Relaxed structures: P42/mnm IrO2(100) on Pm-3m ZrRh3(110)

3 cells of IrO2(100) on 2 of ZrRh3(110), with [01-1] along [1-10]; the film is strained by +1.4% and +1.3% in the plane and −1.8% along its normal. The learned potential PET-MAD placed the film on the substrate, for up to three pairs of terminations. DFT then relaxed up to 6 Å on each side of the interface, with the rest of the substrate held and the rest of the film rigid, and the same atoms of each slab alone.

The interface (18 Ir, 36 O, 30 Rh and 10 Zr atoms), relaxed in r2SCAN+rVV10:
94
Lattice="0 5.5464 0 -7.8438 0 0 0 0 40.32" pbc="T T F"
Rh -5.883 1.417 6.898
Rh -1.961 1.417 6.898
Rh -5.88 4.128 6.896
Rh -1.958 4.128 6.896
Zr -3.922 0.002 8.118
Zr 0 0.002 8.118
Rh -3.921 2.775 8.155
Rh 0.001 2.775 8.155
Rh -5.882 1.377 9.532
Rh -1.96 1.377 9.532
Rh -5.883 4.171 9.533
Rh -1.961 4.171 9.533
Rh -3.922 0.001 10.912
Rh 0 0.001 10.912
Zr -3.923 2.776 10.908
Zr -0.001 2.776 10.908
Rh -5.883 1.387 12.285
Rh -1.961 1.387 12.285
Rh -5.883 4.16 12.285
Rh -1.961 4.16 12.285
Zr -3.922 0 13.671
Zr 0 0 13.671
Rh -3.922 2.773 13.671
Rh 0 2.773 13.671
Rh -5.887 1.39 15.05
Rh -1.951 4.161 15.044
Rh -1.959 1.39 15.052
Rh -5.891 4.157 15.058
Zr -3.965 2.755 16.347
Rh -7.797 0.01 16.39
Rh -3.983 0.003 16.509
Zr -7.801 2.769 16.525
Rh -2.022 1.403 17.718
Rh -2.006 4.18 17.699
Rh -5.862 1.409 17.905
Rh -5.797 4.16 17.858
Zr -0.086 5.424 19.011
Rh -3.743 2.963 19.082
Rh -0.317 2.641 19.322
Zr -3.613 0.105 19.616
O -6.981 4.034 20.47
O -1.772 0.146 20.603
O -4.415 1.913 20.651
Ir -2.477 1.949 21.345
Ir -5.096 3.799 21.268
Ir -7.708 0.124 21.522
O -5.851 5.494 22.114
O -0.661 1.795 22.197
O -3.293 3.593 22.153
O -3.309 0.786 22.803
O -5.964 2.651 22.812
O -0.741 4.422 22.795
Ir -5.135 0.998 23.607
Ir -7.756 2.835 23.637
Ir -2.546 4.666 23.604
O -6.957 1.181 24.441
O -4.351 4.889 24.433
O -1.742 3.039 24.453
O -1.736 0.262 24.969
O -4.351 2.12 24.986
O -6.958 3.972 24.989
Ir -7.771 0.049 25.814
Ir -2.545 1.895 25.812
Ir -5.155 3.75 25.812
O -0.742 1.67 26.655
O -3.357 3.518 26.655
O -5.971 5.367 26.655
O -3.358 0.747 27.166
O -5.972 2.595 27.166
O -0.743 4.444 27.166
Ir -5.161 0.975 28.008
Ir -7.775 2.824 28.008
Ir -2.546 4.673 28.008
O -6.957 1.207 28.871
O -1.728 3.056 28.871
O -4.343 4.905 28.871
O -1.725 0.288 29.347
O -4.34 2.137 29.347
O -6.954 3.986 29.347
Ir -7.775 0.053 30.219
Ir -2.546 1.901 30.219
Ir -5.16 3.75 30.219
O -0.761 1.652 31.104
O -3.375 3.501 31.104
O -5.99 5.35 31.104
O -3.357 0.758 31.562
O -5.972 2.607 31.562
O -0.743 4.455 31.562
Ir -5.185 0.945 32.411
Ir -7.8 2.794 32.411
Ir -2.571 4.643 32.411
O -6.801 1.434 33.403
O -1.571 3.282 33.403
O -4.186 5.131 33.403

The strained slab of P42/mnm IrO2(100) alone (18 Ir and 36 O atoms), relaxed in r2SCAN+rVV10:
54
Lattice="0 5.5464 0 -7.8438 0 0 0 0 26.88" pbc="T T F"
O -1.641 0.411 7.035
O -4.256 2.26 7.035
O -6.87 4.108 7.035
Ir -7.786 0.039 7.952
Ir -2.557 1.887 7.952
Ir -5.172 3.736 7.952
O -0.717 1.716 8.76
O -3.331 3.565 8.76
O -5.946 5.414 8.76
O -3.343 0.774 9.306
O -5.957 2.622 9.306
O -0.728 4.471 9.306
Ir -5.154 0.988 10.139
Ir -7.769 2.837 10.139
Ir -2.539 4.686 10.139
O -6.955 1.218 10.989
O -1.726 3.067 10.989
O -4.341 4.915 10.989
O -1.721 0.299 11.499
O -4.336 2.148 11.499
O -6.95 3.996 11.499
Ir -7.766 0.068 12.346
Ir -2.537 1.917 12.346
Ir -5.151 3.766 12.346
O -0.736 1.69 13.187
O -3.35 3.538 13.187
O -5.965 5.387 13.187
O -3.351 0.766 13.698
O -5.966 2.615 13.698
O -0.737 4.464 13.698
Ir -5.154 0.995 14.54
Ir -7.769 2.844 14.54
Ir -2.539 4.693 14.54
O -6.951 1.227 15.403
O -1.721 3.076 15.403
O -4.336 4.925 15.403
O -1.718 0.308 15.879
O -4.333 2.157 15.879
O -6.948 4.006 15.879
Ir -7.768 0.072 16.751
Ir -2.539 1.921 16.751
Ir -5.154 3.77 16.751
O -0.754 1.672 17.636
O -3.369 3.521 17.636
O -5.984 5.37 17.636
O -3.351 0.778 18.094
O -5.965 2.627 18.094
O -0.736 4.476 18.094
Ir -5.179 0.965 18.943
Ir -7.794 2.814 18.943
Ir -2.564 4.663 18.943
O -6.794 1.454 19.935
O -1.565 3.302 19.935
O -4.18 5.151 19.935

The interface (18 Ir, 36 O, 30 Rh and 10 Zr atoms), relaxed in r2SCAN+rVV10:
94
Lattice="0 5.5464 0 -7.8438 0 0 0 0 40.32" pbc="T T F"
Rh -7.843 5.54 6.939
Rh -3.921 5.54 6.939
Zr -7.842 2.772 7.01
Zr -3.92 2.772 7.01
Rh -5.882 1.383 8.184
Rh -1.96 1.383 8.184
Rh -5.883 4.156 8.184
Rh -1.961 4.156 8.184
Zr -3.923 0.001 9.62
Zr -0.001 0.001 9.62
Rh -3.922 2.772 9.595
Rh 0 2.772 9.595
Rh -5.883 1.387 10.994
Rh -1.961 1.387 10.994
Rh -5.883 4.156 10.994
Rh -1.961 4.156 10.994
Rh -3.922 0 12.373
Rh 0 0 12.373
Zr -3.922 2.773 12.373
Zr 0 2.773 12.373
Rh -5.883 1.387 13.759
Rh -1.961 1.387 13.759
Rh -5.883 4.16 13.759
Rh -1.961 4.16 13.759
Zr -0.01 0.001 15.132
Rh -7.841 2.777 15.144
Zr -3.901 5.543 15.121
Rh -3.924 2.758 15.171
Rh -5.823 1.374 16.548
Rh -1.993 1.456 16.48
Rh -5.81 4.107 16.476
Rh -2.013 4.149 16.571
Rh -0.01 0.009 17.806
Zr -7.79 2.803 17.855
Rh -3.874 5.524 17.932
Zr -3.975 2.752 18.298
Rh -1.816 1.335 19.034
Rh -5.956 4.382 19.038
Rh -6.091 1.346 19.323
Rh -1.897 4.03 19.38
O -4.405 2.309 20.418
O -1.73 0.262 20.668
O -7.022 4.098 20.674
Ir -2.523 2.129 21.316
Ir -7.691 0.311 21.36
Ir -5.138 3.951 21.412
O -0.671 1.973 22.106
O -3.279 3.796 22.091
O -5.857 0.11 22.151
O -3.301 0.992 22.786
O -5.914 2.816 22.792
O -0.678 4.676 22.779
Ir -5.114 1.17 23.581
Ir -7.753 3.017 23.56
Ir -2.501 4.872 23.563
O -6.944 1.374 24.393
O -1.716 3.22 24.385
O -4.317 5.071 24.397
O -1.705 0.456 24.941
O -4.316 2.312 24.945
O -6.935 4.146 24.936
Ir -7.742 0.234 25.767
Ir -2.513 2.086 25.77
Ir -5.126 3.935 25.769
O -5.94 0.008 26.61
O -0.711 1.857 26.61
O -3.326 3.706 26.61
O -3.327 0.934 27.121
O -5.941 2.783 27.121
O -0.712 4.632 27.121
Ir -5.129 1.163 27.963
Ir -7.744 3.011 27.963
Ir -2.515 4.86 27.963
O -6.926 1.395 28.826
O -1.697 3.244 28.826
O -4.311 5.092 28.826
O -1.694 0.476 29.302
O -4.308 2.324 29.302
O -6.923 4.173 29.302
Ir -7.744 0.24 30.174
Ir -2.514 2.089 30.174
Ir -5.129 3.938 30.174
O -0.73 1.839 31.059
O -3.344 3.688 31.059
O -5.959 5.537 31.059
O -3.326 0.945 31.517
O -5.941 2.794 31.517
O -0.711 4.643 31.517
Ir -5.154 1.133 32.366
Ir -7.769 2.982 32.366
Ir -2.54 4.83 32.366
O -6.769 1.621 33.358
O -1.54 3.47 33.358
O -4.155 5.319 33.358
